Relaxed structures from a DFT study of O on Te's site in free-standing monolayer GaTe

They can include metastable forms and reference structures, such as a clean host or a free molecule. Learned potentials proposed many of the starting structures, and made any amorphous part.

A slab (Ga72OTe71, charge -2), relaxed in HSE06:
144
Lattice="24.5458 0 0 -12.2729 21.2573 0 0 0 21" pbc="T T F"
Te 0 2.363 7.877
Te 4.095 2.361 8.058
Te 20.451 2.361 8.058
Te -2.046 5.909 8.057
Te 2.046 5.909 8.058
Te 6.13 5.901 8.136
Te 18.416 5.901 8.135
Te 0 9.45 8.119
Te 12.273 16.541 8.137
Te -10.224 20.074 8.059
Te -6.136 20.076 8.119
Te 6.136 20.076 8.119
Te 10.224 20.074 8.058
Te 8.174 2.365 8.162
Te 12.273 2.37 8.162
Te 16.372 2.365 8.162
Te 10.227 5.905 8.17
Te 14.319 5.905 8.17
Te -4.089 9.44 8.161
Te 4.09 9.44 8.162
Te 8.182 9.448 8.171
Te 12.273 9.448 8.178
Te 16.365 9.448 8.17
Te -6.143 12.988 8.162
Te -2.047 12.992 8.151
Te 2.048 12.992 8.152
Te 6.143 12.987 8.163
Te 10.228 12.992 8.171
Te 14.318 12.992 8.171
Te -8.188 16.539 8.162
Te -4.092 16.532 8.152
Te 0 16.534 8.163
Te 4.092 16.532 8.152
Te 8.188 16.539 8.162
Te -2.044 20.078 8.152
Te 2.044 20.078 8.151
Ga 0 0.075 9.294
Ga -1.981 3.506 9.294
Ga 1.981 3.506 9.293
Ga 4.065 0.016 9.353
Ga 12.273 0.004 9.409
Ga 20.481 0.015 9.353
Ga 6.085 3.53 9.382
Ga 10.218 3.537 9.42
Ga 14.328 3.537 9.419
Ga 18.461 3.53 9.381
Ga -4.054 7.049 9.38
Ga 4.054 7.049 9.381
Ga 0 7.057 9.352
Ga 8.162 7.074 9.413
Ga 12.273 7.081 9.421
Ga 16.385 7.074 9.412
Ga -6.126 10.624 9.419
Ga -2.032 10.618 9.392
Ga 2.033 10.618 9.392
Ga 6.126 10.624 9.42
Ga 10.223 10.632 9.422
Ga 14.323 10.632 9.421
Ga -8.181 14.184 9.42
Ga -4.094 14.171 9.409
Ga 0 14.166 9.405
Ga 4.094 14.17 9.409
Ga 8.181 14.183 9.42
Ga 12.273 14.196 9.413
Ga -6.14 17.732 9.392
Ga -2.05 17.718 9.405
Ga 2.051 17.718 9.405
Ga 6.14 17.732 9.393
Ga -10.242 17.766 9.383
Ga 10.242 17.766 9.382
Ga -4.108 21.252 9.392
Ga 4.108 21.252 9.392
Ga 4.039 0.03 11.822
Ga 8.154 -0.002 11.845
Ga 16.392 -0.002 11.845
Ga 20.507 0.03 11.822
Ga 0.001 0.453 11.757
Ga -1.656 3.318 11.756
Ga 1.656 3.318 11.756
Ga 6.012 3.511 11.838
Ga 18.535 3.511 11.838
Ga -4 6.994 11.837
Ga 0 7.028 11.821
Ga 4.001 6.994 11.838
Ga -2.03 10.606 11.845
Ga 2.03 10.606 11.845
Ga -6.149 17.74 11.846
Ga 6.149 17.74 11.846
Ga -10.262 17.84 11.839
Ga 10.262 17.839 11.839
Ga 12.273 0.002 11.867
Ga 10.203 3.524 11.875
Ga 14.343 3.524 11.875
Ga 8.144 7.064 11.869
Ga 12.273 7.077 11.875
Ga 16.402 7.064 11.869
Ga -6.107 10.617 11.875
Ga 6.108 10.617 11.875
Ga 10.219 10.634 11.875
Ga 14.327 10.634 11.875
Ga -8.177 14.203 11.876
Ga -4.092 14.172 11.867
Ga 0 14.162 11.86
Ga 4.093 14.171 11.867
Ga 8.178 14.203 11.876
Ga 12.273 14.216 11.87
Ga -2.054 17.72 11.86
Ga 2.055 17.72 11.86
O 0 2.366 12.198
Te 3.907 2.392 13.037
Te 20.639 2.391 13.037
Te -1.978 5.731 13.035
Te 1.978 5.731 13.036
Te -10.345 20.223 13.038
Te 10.345 20.222 13.037
Te 8.117 2.36 13.078
Te 12.273 2.363 13.123
Te 16.429 2.36 13.077
Te 6.083 5.874 13.092
Te 10.215 5.898 13.114
Te 14.332 5.898 13.113
Te 18.463 5.874 13.091
Te -4.056 9.393 13.077
Te 0 9.41 13.087
Te 4.056 9.393 13.078
Te 8.17 9.44 13.114
Te 12.273 9.448 13.115
Te 16.377 9.44 13.113
Te -6.136 12.99 13.123
Te -2.043 12.972 13.105
Te 2.044 12.972 13.105
Te 6.137 12.99 13.123
Te 10.228 13.005 13.114
Te 14.318 13.006 13.114
Te -4.106 16.545 13.105
Te 0 16.534 13.096
Te 4.106 16.545 13.105
Te -8.212 16.591 13.078
Te 8.212 16.591 13.078
Te 12.273 16.596 13.093
Te -6.17 20.096 13.087
Te -2.062 20.084 13.105
Te 2.063 20.084 13.105
Te 6.171 20.096 13.087

A slab (Ga72OTe71, charge -1, net moment 1 μB), relaxed in HSE06:
144
Lattice="24.5458 0 0 -12.2729 21.2573 0 0 0 21" pbc="T T F"
Te 0 2.36 7.855
Te 4.094 2.358 8.097
Te 20.453 2.358 8.096
Te -2.043 5.906 8.098
Te 2.043 5.906 8.098
Te 0 9.457 8.137
Te -10.223 20.075 8.098
Te -6.127 20.07 8.139
Te 6.128 20.07 8.138
Te 10.223 20.075 8.098
Te 8.176 2.363 8.182
Te 12.273 2.366 8.193
Te 16.371 2.363 8.182
Te 6.136 5.903 8.161
Te 10.227 5.903 8.196
Te 14.319 5.904 8.196
Te 18.41 5.903 8.16
Te -4.089 9.439 8.182
Te 4.09 9.439 8.182
Te 8.182 9.446 8.196
Te 12.273 9.447 8.202
Te 16.364 9.446 8.196
Te -6.141 12.987 8.193
Te -2.048 12.991 8.177
Te 2.048 12.991 8.177
Te 6.142 12.987 8.193
Te 10.228 12.991 8.196
Te 14.318 12.991 8.196
Te -8.187 16.537 8.182
Te -4.09 16.529 8.177
Te 0 16.532 8.183
Te 4.091 16.529 8.177
Te 8.188 16.537 8.182
Te 12.273 16.534 8.161
Te -2.042 20.076 8.177
Te 2.043 20.076 8.177
Ga 0 0.092 9.283
Ga -1.964 3.494 9.287
Ga 1.965 3.494 9.286
Ga 4.084 0.005 9.37
Ga 12.273 -0.001 9.434
Ga 20.462 0.005 9.37
Ga 6.097 3.534 9.405
Ga 10.218 3.536 9.444
Ga 14.329 3.537 9.444
Ga 18.45 3.534 9.404
Ga -4.064 7.053 9.404
Ga 0 7.076 9.369
Ga 4.064 7.053 9.404
Ga 8.167 7.076 9.438
Ga 12.273 7.081 9.448
Ga 16.379 7.076 9.437
Ga -6.127 10.621 9.444
Ga -2.035 10.619 9.417
Ga 2.035 10.619 9.417
Ga 6.127 10.621 9.444
Ga 10.224 10.63 9.448
Ga 14.322 10.63 9.448
Ga -8.182 14.182 9.444
Ga -4.091 14.17 9.434
Ga 0 14.167 9.429
Ga 4.091 14.17 9.434
Ga 8.183 14.182 9.444
Ga 12.273 14.188 9.438
Ga -6.137 17.726 9.417
Ga -2.048 17.715 9.43
Ga 2.049 17.715 9.43
Ga 6.138 17.726 9.417
Ga -10.24 17.753 9.405
Ga 10.241 17.753 9.405
Ga -4.102 21.251 9.417
Ga 4.103 21.251 9.417
Ga 0.001 0.44 11.739
Ga -1.66 3.316 11.744
Ga 1.661 3.316 11.744
Ga 4.063 0.017 11.827
Ga 20.484 0.018 11.827
Ga 0 7.049 11.827
Ga 12.273 -0.001 11.888
Ga 6.021 3.522 11.858
Ga 10.2 3.529 11.898
Ga 14.347 3.529 11.898
Ga 18.525 3.522 11.858
Ga -4.015 6.993 11.857
Ga 4.015 6.992 11.858
Ga 8.151 7.067 11.892
Ga 12.273 7.077 11.901
Ga 16.395 7.067 11.891
Ga -6.111 10.609 11.898
Ga -2.031 10.606 11.87
Ga 2.032 10.606 11.87
Ga 6.111 10.609 11.898
Ga 10.221 10.632 11.901
Ga 14.325 10.632 11.901
Ga -8.185 14.202 11.898
Ga -4.091 14.17 11.888
Ga 0 14.162 11.883
Ga 4.091 14.17 11.888
Ga 8.186 14.202 11.898
Ga 12.273 14.207 11.892
Ga -6.147 17.735 11.87
Ga -2.052 17.717 11.883
Ga 2.052 17.717 11.884
Ga 6.147 17.735 11.87
Ga -10.268 17.825 11.859
Ga 10.268 17.825 11.859
Ga -4.115 21.255 11.87
Ga 4.116 21.255 11.87
O 0.001 2.359 12.184
Te 3.898 2.375 13.034
Te 20.648 2.376 13.034
Te -1.96 5.726 13.031
Te 1.96 5.726 13.031
Te -10.337 20.239 13.032
Te 10.337 20.24 13.032
Te 8.112 2.359 13.108
Te 12.273 2.36 13.139
Te 16.434 2.359 13.107
Te 6.09 5.877 13.119
Te 10.213 5.898 13.141
Te 14.333 5.898 13.141
Te 18.456 5.877 13.119
Te -4.054 9.386 13.107
Te 0 9.406 13.113
Te 4.054 9.385 13.107
Te 8.17 9.437 13.141
Te 12.273 9.447 13.145
Te 16.376 9.437 13.14
Te -6.136 12.99 13.139
Te -2.045 12.973 13.127
Te 2.045 12.973 13.127
Te 6.137 12.99 13.139
Te 10.23 13.005 13.141
Te 14.316 13.005 13.141
Te -4.104 16.54 13.128
Te 0 16.532 13.126
Te 4.105 16.541 13.128
Te -8.216 16.595 13.107
Te 8.216 16.595 13.107
Te 12.273 16.587 13.119
Te -6.17 20.095 13.112
Te -2.059 20.083 13.128
Te 2.06 20.083 13.128
Te 6.17 20.095 13.112

A slab (Ga72OTe71, charge -2), relaxed in HSE06:
144
Lattice="24.5458 0 0 -12.2729 21.2573 0 0 0 21" pbc="T T F"
Te 4.132 2.338 7.92
Te -0.052 2.393 7.865
Te -10.182 20.053 7.917
Te 8.198 2.36 8.002
Te 12.279 2.364 8.024
Te 1.996 5.896 8.043
Te 6.111 5.905 8.034
Te 10.212 5.913 8.037
Te 14.311 5.914 8.048
Te 12.254 9.459 8.048
Te 16.352 9.453 8.047
Te -6.134 12.985 8.024
Te 14.304 13.003 8.036
Te -8.171 16.521 8.001
Te -4.063 16.51 8.013
Te 0.023 16.521 8.041
Te 12.259 16.559 8.033
Te -6.091 20.052 7.978
Te -2.01 20.065 8.014
Te 10.214 20.129 8.04
Te 16.373 2.376 8.058
Te 20.51 2.427 8.123
Te -2.07 5.826 8.122
Te 18.409 5.906 8.076
Te -4.097 9.433 8.061
Te -0.009 9.419 8.067
Te 4.073 9.425 8.076
Te 8.163 9.454 8.058
Te -2.034 12.967 8.051
Te 2.053 12.978 8.052
Te 6.137 12.992 8.077
Te 10.213 13.006 8.058
Te 4.106 16.535 8.051
Te 8.194 16.563 8.076
Te 2.075 20.08 8.051
Te 6.16 20.101 8.065
Ga 0.059 0.09 9.134
Ga 1.996 3.451 9.135
Ga 6.118 3.516 9.237
Ga -10.212 17.745 9.235
Ga -6.117 17.7 9.24
Ga -8.163 21.247 9.193
Ga -4.067 21.248 9.241
Ga 12.296 0.003 9.277
Ga 16.393 0.022 9.312
Ga 20.459 0.093 9.343
Ga 10.229 3.538 9.268
Ga 14.324 3.542 9.29
Ga 18.445 3.536 9.341
Ga -0.077 7.04 9.343
Ga 4.031 7.037 9.305
Ga -4.063 7.057 9.341
Ga 8.152 7.077 9.287
Ga 12.263 7.088 9.289
Ga 16.372 7.083 9.305
Ga -6.132 10.624 9.292
Ga -2.05 10.597 9.314
Ga 2.018 10.611 9.313
Ga 6.109 10.619 9.317
Ga 10.21 10.64 9.3
Ga 14.312 10.639 9.288
Ga -8.175 14.173 9.267
Ga -4.082 14.153 9.277
Ga 0.007 14.157 9.295
Ga 4.083 14.178 9.307
Ga 8.178 14.204 9.317
Ga 12.266 14.205 9.287
Ga -2.029 17.705 9.268
Ga 2.062 17.718 9.295
Ga 6.139 17.75 9.312
Ga 10.24 17.797 9.304
Ga -1.96 3.492 9.814
Ga 0.274 0.275 11.569
Ga 1.945 3.177 11.571
Ga 12.294 0.003 11.73
Ga 6.103 3.51 11.691
Ga 10.209 3.534 11.719
Ga 14.299 3.537 11.742
Ga 8.134 7.07 11.74
Ga 12.252 7.088 11.741
Ga -6.139 10.648 11.744
Ga 14.305 10.648 11.74
Ga -8.182 14.193 11.719
Ga -4.082 14.155 11.73
Ga 0.006 14.157 11.748
Ga 12.262 14.223 11.739
Ga -6.113 17.698 11.692
Ga -2.031 17.707 11.721
Ga 2.062 17.718 11.748
Ga -10.215 17.761 11.689
Ga -8.124 21.225 11.656
Ga -4.063 21.247 11.693
Ga 16.402 0.026 11.768
Ga 20.482 0.145 11.801
Ga 18.435 3.533 11.795
Ga 3.96 6.949 11.758
Ga -0.109 6.995 11.801
Ga -4.067 7.07 11.794
Ga 16.364 7.088 11.757
Ga -2.049 10.586 11.77
Ga 2.011 10.602 11.764
Ga 6.092 10.597 11.771
Ga 10.204 10.643 11.752
Ga 4.083 14.177 11.759
Ga 8.188 14.228 11.771
Ga 6.141 17.758 11.763
Ga 10.28 17.9 11.757
O 0.608 2.013 12.149
Ga -1.291 3.101 12.565
Te 4.092 2.297 12.926
Te 8.163 2.346 12.946
Te 1.925 5.633 12.911
Te -8.177 16.56 12.944
Te -10.168 20.108 12.927
Te -6.092 20.053 12.93
Te 10.406 20.322 12.907
Te 12.24 2.362 12.982
Te 16.316 2.384 13.006
Te 6.094 5.859 12.969
Te 10.196 5.897 12.975
Te 14.289 5.912 12.987
Te 18.378 5.925 13.019
Te 0.003 9.414 13.014
Te 4.043 9.366 12.989
Te 8.163 9.436 12.997
Te -4.132 9.48 13.009
Te 12.254 9.459 12.987
Te 16.342 9.473 12.986
Te -6.152 13.02 12.982
Te -2.043 12.98 12.988
Te 2.049 12.981 13.005
Te 6.134 12.993 12.998
Te 10.229 13.014 12.997
Te 14.31 13.024 12.974
Te -4.078 16.525 12.962
Te 0.007 16.53 12.982
Te 4.101 16.536 13.005
Te 8.23 16.619 12.988
Te 12.292 16.596 12.968
Te -2.029 20.071 12.962
Te 2.059 20.081 12.988
Te 6.169 20.091 13.012
Te 20.344 2.383 13.135
Te -2.117 5.985 13.128

A slab (Ga72OTe71, charge -1, net moment 1 μB), relaxed in HSE06:
144
Lattice="24.5458 0 0 -12.2729 21.2573 0 0 0 21" pbc="T T F"
Te 0.011 2.356 7.852
Te 4.105 2.352 8.096
Te 20.462 2.352 8.093
Te -2.033 5.904 8.093
Te 2.054 5.901 8.096
Te 0.011 9.451 8.137
Te -10.211 20.07 8.096
Te -6.115 20.064 8.138
Te 6.139 20.065 8.137
Te 10.235 20.071 8.096
Te 8.187 2.359 8.183
Te 12.284 2.361 8.194
Te 16.381 2.359 8.182
Te 6.147 5.898 8.162
Te 10.238 5.899 8.199
Te 14.331 5.899 8.198
Te 18.421 5.898 8.161
Te -4.079 9.434 8.182
Te 4.101 9.434 8.183
Te 8.193 9.441 8.198
Te 12.285 9.441 8.205
Te 16.375 9.44 8.198
Te -6.13 12.982 8.194
Te -2.037 12.986 8.177
Te 2.059 12.986 8.177
Te 6.152 12.981 8.194
Te 10.239 12.985 8.198
Te 14.329 12.984 8.199
Te -8.177 16.531 8.183
Te -4.079 16.523 8.177
Te 0.011 16.527 8.183
Te 4.102 16.524 8.176
Te 8.199 16.532 8.183
Te 12.284 16.528 8.161
Te -2.031 20.072 8.177
Te 2.054 20.071 8.177
Ga 0.012 0.089 9.281
Ga -1.956 3.491 9.282
Ga 1.975 3.488 9.281
Ga 20.474 0 9.368
Ga 6.107 3.529 9.404
Ga 10.229 3.531 9.445
Ga 14.34 3.531 9.446
Ga 18.461 3.528 9.405
Ga -4.052 7.049 9.405
Ga 4.074 7.048 9.404
Ga 0.01 7.069 9.369
Ga 8.178 7.071 9.439
Ga 16.39 7.071 9.44
Ga -6.116 10.616 9.446
Ga -2.024 10.614 9.417
Ga 2.046 10.615 9.417
Ga 6.138 10.616 9.445
Ga -8.171 14.176 9.445
Ga -4.079 14.164 9.435
Ga 0.011 14.162 9.43
Ga 4.102 14.165 9.435
Ga 8.194 14.177 9.445
Ga 12.284 14.182 9.439
Ga -10.23 17.747 9.404
Ga -6.126 17.72 9.416
Ga -2.037 17.71 9.429
Ga 2.06 17.71 9.429
Ga 6.148 17.721 9.416
Ga 10.252 17.748 9.404
Ga -4.09 21.246 9.416
Ga 4.114 21.246 9.416
Ga -8.178 21.255 9.367
Ga 0.012 21.251 9.435
Ga 12.285 7.075 9.451
Ga 10.236 10.624 9.451
Ga 14.333 10.624 9.451
Ga 0.013 0.437 11.738
Ga -1.645 3.312 11.741
Ga 1.673 3.314 11.738
Ga 4.073 0.011 11.824
Ga 20.496 0.013 11.826
Ga 0.009 7.044 11.826
Ga 6.031 3.517 11.857
Ga 10.21 3.524 11.899
Ga 14.358 3.523 11.9
Ga 18.539 3.516 11.859
Ga -4.003 6.987 11.859
Ga 4.026 6.988 11.857
Ga 8.163 7.062 11.893
Ga 12.285 7.071 11.904
Ga 16.407 7.061 11.894
Ga -6.1 10.604 11.9
Ga -2.021 10.601 11.87
Ga 2.043 10.602 11.87
Ga 6.122 10.604 11.899
Ga 10.232 10.626 11.904
Ga 14.337 10.626 11.904
Ga -8.174 14.196 11.899
Ga -4.08 14.164 11.888
Ga 0.011 14.157 11.883
Ga 4.102 14.165 11.888
Ga 8.197 14.196 11.899
Ga 12.284 14.2 11.893
Ga -6.136 17.729 11.869
Ga -2.041 17.712 11.883
Ga 2.063 17.712 11.883
Ga 6.158 17.73 11.869
Ga -10.258 17.819 11.857
Ga 10.28 17.82 11.857
Ga -4.104 21.25 11.869
Ga 0.012 21.251 11.888
Ga 4.128 21.25 11.87
O 0.014 2.354 12.182
Te 3.907 2.37 13.029
Te 20.661 2.369 13.034
Te -1.948 5.722 13.034
Te 1.971 5.721 13.029
Te -10.326 20.232 13.028
Te 10.35 20.233 13.028
Te 8.122 2.354 13.107
Te 12.284 2.355 13.14
Te 16.446 2.354 13.108
Te 6.101 5.872 13.119
Te 10.224 5.892 13.142
Te 14.345 5.892 13.143
Te 18.468 5.871 13.12
Te -4.043 9.381 13.108
Te 0.011 9.401 13.112
Te 4.065 9.38 13.107
Te 8.181 9.431 13.142
Te 12.284 9.441 13.148
Te 16.388 9.431 13.143
Te -6.125 12.985 13.14
Te -2.033 12.968 13.128
Te 2.056 12.968 13.128
Te 6.147 12.985 13.139
Te 10.241 13 13.142
Te 14.328 13 13.142
Te -4.093 16.535 13.127
Te 0.011 16.527 13.126
Te 4.116 16.536 13.128
Te -8.205 16.589 13.107
Te 8.228 16.59 13.106
Te 12.284 16.581 13.119
Te -6.16 20.09 13.109
Te -2.048 20.078 13.127
Te 2.072 20.078 13.128
Te 6.183 20.09 13.111

A slab (Ga72OTe71), relaxed in rev-vdW-DF2:
144
Lattice="24.6431 0 0 -12.3216 21.3416 0 0 0 21" pbc="T T F"
Te 0 2.371 7.782
Te 4.114 2.368 8.095
Te 20.53 2.367 8.094
Te -2.054 5.935 8.094
Te 2.054 5.936 8.095
Te 0.001 9.51 8.113
Te -6.139 20.144 8.113
Te 6.139 20.143 8.114
Te -10.261 20.152 8.095
Te 10.262 20.151 8.095
Te 8.211 2.376 8.177
Te 12.321 2.378 8.197
Te 16.432 2.375 8.176
Te 6.17 5.934 8.156
Te 10.27 5.93 8.203
Te 14.373 5.93 8.202
Te 18.473 5.933 8.154
Te -4.109 9.48 8.174
Te 4.11 9.48 8.177
Te 8.217 9.486 8.204
Te 12.321 9.485 8.214
Te 16.426 9.486 8.2
Te -6.167 13.038 8.194
Te -2.057 13.046 8.166
Te 2.058 13.045 8.168
Te 6.167 13.038 8.197
Te 10.269 13.039 8.203
Te 14.374 13.039 8.201
Te -8.22 16.6 8.175
Te -4.106 16.594 8.166
Te 0 16.599 8.172
Te 4.107 16.593 8.168
Te 8.22 16.599 8.177
Te 12.322 16.588 8.155
Te -2.049 20.158 8.168
Te 2.049 20.158 8.168
Ga 0 0.112 9.24
Ga -1.956 3.5 9.241
Ga 1.957 3.501 9.242
Ga 6.133 3.558 9.421
Ga 18.511 3.557 9.419
Ga -4.093 7.089 9.418
Ga 0 7.131 9.37
Ga 4.094 7.089 9.421
Ga -2.044 10.669 9.432
Ga 2.044 10.668 9.434
Ga 0 14.226 9.445
Ga -10.283 17.808 9.42
Ga -6.158 17.794 9.433
Ga -2.055 17.786 9.445
Ga 2.056 17.786 9.446
Ga 6.158 17.794 9.434
Ga 10.283 17.808 9.421
Ga -8.199 21.333 9.371
Ga -4.114 21.334 9.434
Ga 4.114 21.334 9.434
Ga 8.199 21.333 9.371
Ga 10.259 3.554 9.473
Ga 14.384 3.554 9.472
Ga 8.207 7.109 9.469
Ga 12.322 7.111 9.487
Ga 16.436 7.109 9.467
Ga -6.154 10.664 9.469
Ga 6.154 10.664 9.473
Ga 10.266 10.672 9.487
Ga 14.377 10.672 9.485
Ga -8.217 14.236 9.47
Ga -4.105 14.229 9.453
Ga 4.105 14.229 9.456
Ga 8.217 14.236 9.473
Ga 12.322 14.236 9.468
Ga 0 21.339 9.456
Ga 0 0.428 11.7
Ga -1.681 3.343 11.7
Ga 1.681 3.343 11.701
Ga 4.107 0 11.823
Ga 20.537 0 11.823
Ga -0.001 7.113 11.823
Ga 12.322 -0.001 11.912
Ga 6.048 3.554 11.878
Ga 10.236 3.551 11.931
Ga 14.407 3.55 11.93
Ga 18.595 3.554 11.876
Ga -4.048 7.018 11.875
Ga 4.049 7.018 11.877
Ga 8.192 7.101 11.927
Ga 12.322 7.107 11.944
Ga 16.451 7.101 11.924
Ga -6.139 10.646 11.927
Ga 6.139 10.646 11.931
Ga -2.041 10.655 11.889
Ga 2.041 10.654 11.892
Ga 10.263 10.674 11.944
Ga 14.381 10.674 11.943
Ga -4.106 14.228 11.909
Ga 0 14.221 11.903
Ga 4.106 14.228 11.912
Ga -8.225 14.258 11.928
Ga 8.225 14.258 11.931
Ga 12.322 14.253 11.926
Ga -6.169 17.804 11.89
Ga -2.059 17.788 11.903
Ga 2.06 17.788 11.904
Ga 6.169 17.803 11.892
Ga -10.322 17.883 11.876
Ga 10.322 17.883 11.877
Ga -4.128 21.338 11.892
Ga 4.128 21.338 11.891
O -0.001 2.373 12.157
Te 3.888 2.368 13.044
Te 20.755 2.368 13.043
Te -1.942 5.741 13.043
Te 1.941 5.741 13.044
Te -10.374 20.346 13.043
Te 10.374 20.346 13.043
Te 8.13 2.368 13.162
Te 12.322 2.368 13.192
Te 16.514 2.368 13.161
Te 6.117 5.903 13.182
Te 10.252 5.921 13.21
Te 14.393 5.921 13.208
Te 18.526 5.903 13.179
Te -4.062 9.414 13.159
Te -0.001 9.448 13.162
Te 4.062 9.413 13.162
Te 8.2 9.474 13.209
Te 12.322 9.485 13.218
Te 16.444 9.474 13.207
Te -6.158 13.043 13.189
Te -2.053 13.027 13.176
Te 2.052 13.027 13.178
Te 6.158 13.043 13.193
Te 10.271 13.06 13.209
Te 14.373 13.06 13.208
Te -4.12 16.607 13.176
Te 0 16.599 13.175
Te 4.12 16.607 13.178
Te 12.322 16.648 13.181
Te -8.253 16.673 13.16
Te 8.254 16.674 13.162
Te -6.194 20.174 13.163
Te -2.067 20.162 13.178
Te 2.067 20.163 13.178
Te 6.193 20.175 13.163

A slab (Ga72OTe71, charge -1, net moment 1 μB), relaxed in rev-vdW-DF2:
144
Lattice="24.6431 0 0 -12.3216 21.3416 0 0 0 21" pbc="T T F"
Te 0 2.372 7.814
Te 4.113 2.369 8.073
Te 20.53 2.37 8.073
Te -2.055 5.935 8.073
Te 2.055 5.935 8.073
Te 6.163 5.929 8.141
Te 18.481 5.93 8.14
Te 0 9.499 8.111
Te 12.322 16.597 8.139
Te -6.148 20.149 8.109
Te 6.149 20.149 8.109
Te -10.263 20.152 8.072
Te 10.263 20.152 8.072
Te 8.209 2.374 8.164
Te 12.322 2.378 8.174
Te 16.434 2.374 8.164
Te 10.269 5.929 8.18
Te 14.375 5.929 8.179
Te -4.107 9.48 8.165
Te 4.107 9.479 8.165
Te 8.215 9.485 8.18
Te 12.322 9.485 8.189
Te 16.428 9.485 8.179
Te -6.166 13.039 8.174
Te -2.056 13.045 8.156
Te 2.057 13.044 8.156
Te 6.166 13.039 8.174
Te 10.268 13.041 8.179
Te 14.375 13.041 8.179
Te -8.219 16.602 8.164
Te -4.106 16.595 8.155
Te 0 16.599 8.165
Te 4.107 16.595 8.155
Te 8.219 16.602 8.164
Te -2.05 20.157 8.155
Te 2.05 20.157 8.155
Ga 0 0.099 9.268
Ga -1.968 3.508 9.269
Ga 1.968 3.508 9.268
Ga 4.104 0.002 9.367
Ga 12.322 0.001 9.44
Ga 20.539 0.002 9.366
Ga 6.123 3.551 9.409
Ga 18.52 3.551 9.408
Ga -4.083 7.085 9.409
Ga 0 7.11 9.368
Ga 4.084 7.085 9.409
Ga 8.201 7.106 9.446
Ga 16.442 7.106 9.446
Ga -2.042 10.665 9.421
Ga 2.042 10.665 9.421
Ga -4.107 14.228 9.441
Ga 0 14.224 9.436
Ga 4.108 14.227 9.441
Ga 12.322 14.242 9.445
Ga -10.281 17.82 9.408
Ga -6.16 17.798 9.42
Ga -2.057 17.787 9.435
Ga 2.057 17.787 9.435
Ga 6.16 17.798 9.42
Ga 10.282 17.82 9.407
Ga -4.118 21.335 9.42
Ga 4.118 21.335 9.42
Ga 10.259 3.552 9.452
Ga 14.384 3.553 9.452
Ga 12.322 7.11 9.459
Ga -6.152 10.666 9.453
Ga 6.153 10.665 9.453
Ga 10.265 10.673 9.459
Ga 14.378 10.673 9.459
Ga -8.215 14.238 9.452
Ga 8.215 14.238 9.452
Ga 0.001 0.434 11.733
Ga -1.678 3.341 11.734
Ga 1.677 3.34 11.733
Ga 4.087 0.012 11.828
Ga 20.557 0.012 11.828
Ga 0 7.09 11.829
Ga 12.322 0 11.899
Ga 6.043 3.54 11.867
Ga 10.239 3.545 11.912
Ga 14.404 3.545 11.912
Ga 18.6 3.541 11.867
Ga -4.034 7.021 11.868
Ga 4.034 7.021 11.868
Ga 8.186 7.098 11.906
Ga 12.322 7.106 11.917
Ga 16.457 7.098 11.905
Ga -6.136 10.652 11.912
Ga -2.039 10.653 11.879
Ga 2.04 10.653 11.879
Ga 6.136 10.652 11.913
Ga 10.261 10.675 11.917
Ga 14.382 10.675 11.917
Ga -4.107 14.228 11.9
Ga 0 14.219 11.894
Ga 4.108 14.228 11.9
Ga -8.218 14.258 11.912
Ga 8.219 14.258 11.912
Ga 12.322 14.26 11.905
Ga -6.169 17.806 11.878
Ga -2.06 17.789 11.894
Ga 2.061 17.789 11.894
Ga 6.17 17.806 11.877
Ga -10.312 17.894 11.866
Ga 10.313 17.894 11.866
Ga -4.13 21.338 11.878
Ga 4.13 21.338 11.878
O 0 2.372 12.188
Te 3.905 2.38 13.06
Te 8.138 2.368 13.141
Te 16.505 2.368 13.141
Te 20.738 2.38 13.06
Te -1.96 5.749 13.061
Te 1.96 5.749 13.061
Te -4.066 9.421 13.142
Te 0 9.448 13.15
Te 4.066 9.421 13.142
Te -8.249 16.667 13.141
Te 8.25 16.667 13.141
Te -6.193 20.175 13.149
Te 6.194 20.175 13.148
Te -10.377 20.326 13.06
Te 10.377 20.326 13.059
Te 12.322 2.37 13.18
Te 6.115 5.902 13.159
Te 10.253 5.922 13.183
Te 14.39 5.922 13.183
Te 18.528 5.902 13.158
Te 8.202 9.475 13.183
Te 12.322 9.485 13.186
Te 16.441 9.475 13.183
Te -6.16 13.043 13.18
Te -2.053 13.026 13.166
Te 2.054 13.026 13.166
Te 6.16 13.043 13.18
Te 10.27 13.058 13.183
Te 14.373 13.058 13.182
Te -4.121 16.608 13.165
Te 0 16.599 13.161
Te 4.122 16.608 13.165
Te 12.322 16.651 13.157
Te -2.068 20.164 13.165
Te 2.069 20.164 13.165
